Relaxed surfaces of CuGaBeZnS4 (P2221)

Miller indices refer to the conventional cell with roughly a = 5.2 Å, b = 10.3 Å, c = 5.2 Å. A slab's termination, or an adsorbate's site, needn't be the most stable one. Unless it was free, the lattice is the bulk crystal's, which may come from another functional.

A (120) slab (6 Be, 6 Cu, 6 Ga, 24 S and 6 Zn atoms), relaxed in r2SCAN+rVV10:
48
Lattice="5.2273 0 0 0 14.6394 0 0 0 23.5375" pbc="T T F"
S 5.212 4.663 6.763
S 0 0.91 6.988
S 0.078 8.399 7.145
S 5.172 11.727 7.293
Cu 0.975 2.853 7.546
Ga 0.937 6.383 7.642
Zn 1.031 13.672 7.661
Be 1.025 10.107 7.753
Cu 4.207 4.658 8.808
Ga 4.032 0.955 8.879
S 2.724 2.834 8.948
Zn 3.918 8.285 9.027
S 2.634 10.196 8.996
Be 3.971 11.874 8.993
S 2.817 13.637 9.052
S 2.6 6.381 9.154
S 0.045 0.937 10.829
Ga 1.396 2.767 10.812
S 0.163 4.71 10.789
S 5.183 11.894 10.774
Cu 1.364 13.709 10.818
Be 1.385 6.438 10.911
S 0.048 8.109 10.947
Zn 1.341 10.049 10.947
Zn 3.955 4.59 12.59
S 2.661 6.53 12.591
Be 3.999 8.201 12.627
Cu 3.978 0.931 12.72
S 2.777 9.93 12.748
Ga 4.009 11.873 12.726
S 2.659 13.702 12.709
S 2.569 2.745 12.763
S 5.214 8.258 14.383
S 0.203 1.002 14.485
Be 1.357 2.765 14.544
S 0.02 4.444 14.542
Zn 1.305 6.355 14.511
S 0.11 11.805 14.59
Cu 1.593 9.982 14.73
Ga 1.418 13.685 14.659
Be 3.639 4.532 15.784
Zn 3.645 0.968 15.876
Ga 3.551 8.257 15.895
Cu 3.589 11.786 15.991
S 2.558 2.913 16.245
S 2.691 6.24 16.392
S 2.614 13.73 16.55
S 2.598 9.976 16.775

A (120) slab (6 Be, 6 Cu, 6 Ga, 24 S and 6 Zn atoms), relaxed in r2SCAN+rVV10:
48
Lattice="5.2273 0 0 0 14.6394 0 0 0 23.5297" pbc="T T F"
S 2.786 2.618 6.904
S 2.708 13.92 7.032
S 2.612 6.411 7.095
S 2.362 10.143 7.164
Be 3.673 0.935 7.618
Zn 3.604 11.92 7.621
Ga 3.598 4.503 7.688
Cu 3.565 8.357 7.652
Cu 1.526 2.776 8.81
S 0.017 1.002 8.939
Zn 1.379 13.728 8.906
S 0.147 4.593 9.029
Ga 1.34 6.573 8.982
S 0.094 8.437 9.007
Be 1.386 10.152 8.962
S 0.06 11.836 9.176
S 2.652 10.228 10.738
S 2.708 2.759 10.799
Cu 3.994 4.655 10.846
Ga 4.015 0.887 10.875
S 2.566 6.435 10.917
Zn 3.959 8.311 10.893
Be 3.979 11.893 10.86
S 2.754 13.638 10.852
Zn 1.345 10.033 12.636
S 5.18 11.909 12.613
S 0.094 0.946 12.731
Ga 1.401 2.818 12.655
S 0.14 4.705 12.678
Be 1.365 6.451 12.67
Cu 1.38 13.689 12.684
S 0.038 8.116 12.792
S 2.674 6.508 14.354
S 2.707 9.907 14.522
Ga 3.953 11.77 14.548
S 2.76 13.751 14.501
S 2.631 2.702 14.59
Zn 3.993 4.615 14.623
Be 3.999 8.192 14.568
Cu 4.14 0.928 14.719
Ga 0.984 13.841 15.842
Be 1.059 2.769 15.911
Zn 0.991 6.424 15.909
Cu 0.951 9.987 15.878
S 4.975 8.201 16.365
S 5.226 11.933 16.434
S 0.095 4.424 16.498
S 0.172 1.086 16.626

A (101) slab (6 Be, 6 Cu, 6 Ga, 24 S and 6 Zn atoms), relaxed in r2SCAN+rVV10 with the first 16 atoms held:
48
Lattice="7.3783 0 0 0 10.2884 0 0 0 23.6081" pbc="T T F"
S 6.453 7.624 10.759
S 2.647 2.665 10.877
S 6.583 2.665 10.889
Be 0.926 3.905 10.883
Zn 4.615 3.902 10.883
Cu 0.926 8.946 10.883
Ga 4.615 8.962 10.883
S 2.777 7.624 11.007
S 1.054 5.144 12.606
S 0.937 0 12.724
S 4.618 0 12.731
Cu 2.778 1.342 12.728
Ga 6.467 1.326 12.728
Be 2.778 6.383 12.728
Zn 6.467 6.387 12.728
S 4.501 5.144 12.849
S 6.29 2.625 6.856
S 2.747 7.612 6.998
S 2.871 2.627 7.144
S 6.443 7.499 7.25
Zn 0.792 3.54 7.591
Be 4.691 3.533 7.606
Ga 0.918 8.593 7.69
Cu 4.577 8.622 7.683
Cu 6.419 1.551 8.859
S 4.732 5.117 8.92
S 0.849 0.084 9.041
Ga 2.768 1.33 9.005
Zn 2.796 6.402 8.98
Be 6.446 6.373 9.005
S 4.65 0.062 9.06
S 0.816 5.162 9.196
S 2.799 7.703 14.396
S 2.911 2.671 14.603
S 6.361 2.655 14.571
Zn 0.927 3.919 14.635
Be 4.649 3.911 14.62
Ga 0.895 8.95 14.594
S 6.393 7.674 14.674
Cu 4.582 9.177 14.772
Ga 2.957 0.875 15.956
Cu 6.425 0.932 15.978
Zn 2.795 6.084 15.998
Be 6.492 6.084 15.964
S 4.775 5.063 16.363
S 0.986 10.214 16.471
S 0.814 5.184 16.576
S 4.682 10.186 16.812

A (021) slab (6 Be, 6 Cu, 6 Ga, 24 S and 6 Zn atoms), relaxed in r2SCAN+rVV10 with the first 16 atoms held:
48
Lattice="5.2072 0 0 0 14.668 0 0 0 23.477" pbc="T T F"
S 1.219 5.529 10.737
Ga 2.604 3.725 10.839
Zn 2.604 7.394 10.836
Ga 2.604 0.001 10.896
S 1.296 1.863 10.867
S 1.131 9.197 10.867
Zn 2.604 11 10.898
S 1.219 12.865 10.998
Cu 0 1.853 12.74
S 3.911 3.726 12.7
Cu 0 5.599 12.66
S 3.989 7.523 12.699
Be 0 9.259 12.667
S 4.077 11.06 12.7
Be 0 12.86 12.734
S 3.989 14.596 12.702
S 1.19 1.847 6.722
S 1.231 12.799 6.818
S 1.052 5.511 7.126
S 1.086 9.191 7.25
Zn 2.241 3.644 7.571
Zn 2.273 7.285 7.677
Ga 2.199 11.043 7.728
Ga 1.916 0.072 7.828
Cu 0.197 1.792 8.839
Cu 0.222 12.87 8.925
S 4.018 3.732 8.993
Be 0.024 5.51 8.959
S 4.077 7.344 9.011
S 4.001 10.964 9.012
S 3.872 14.652 8.965
Be 5.177 9.139 9.075
S 1.229 9.252 14.394
S 1.334 5.601 14.509
S 1.172 12.903 14.464
S 1.295 1.916 14.585
Ga 2.671 7.472 14.645
Zn 2.624 0.026 14.679
Ga 2.651 3.769 14.668
Zn 2.662 11.068 14.675
Be 4.927 1.856 15.878
Cu 4.842 5.583 15.95
Cu 4.798 9.408 15.946
Be 4.89 12.98 15.898
S 4.095 0.102 16.426
S 3.998 3.566 16.435
S 3.867 7.476 16.497
S 3.933 11.358 16.521

A (100) slab (4 Be, 4 Cu, 4 Ga, 16 S and 4 Zn atoms), relaxed in r2SCAN+rVV10:
32
Lattice="5.2273 0 0 0 10.2884 0 0 0 24.5545" pbc="T T F"
Cu 1.324 8.976 7.979
Be 1.316 3.865 8.13
S 2.649 5.181 8.173
S 5.033 7.536 8.183
S 2.79 0.171 8.305
S 5.204 2.523 8.275
Zn 1.28 6.461 9.632
Ga 3.97 8.942 9.605
Ga 1.322 1.253 9.692
Zn 3.881 3.914 9.709
S 2.716 7.641 11.035
S 5.227 10.265 11.003
S 2.495 2.651 11.074
S 0 5.153 11.138
Cu 3.941 1.352 12.275
Be 1.286 3.904 12.294
Be 3.899 6.385 12.26
Cu 1.327 8.937 12.28
S 2.614 5.136 13.417
S 0.103 2.647 13.52
S 5.109 7.638 13.481
S 2.613 0.023 13.551
Zn 1.267 6.374 14.845
Ga 1.357 1.347 14.95
Zn 3.893 3.827 14.923
Ga 3.936 9.035 14.862
S 0.176 10.117 16.25
S 2.59 7.765 16.279
S 2.419 2.753 16.371
S 0.035 5.107 16.381
Be 3.929 6.424 16.424
Cu 3.938 1.312 16.576
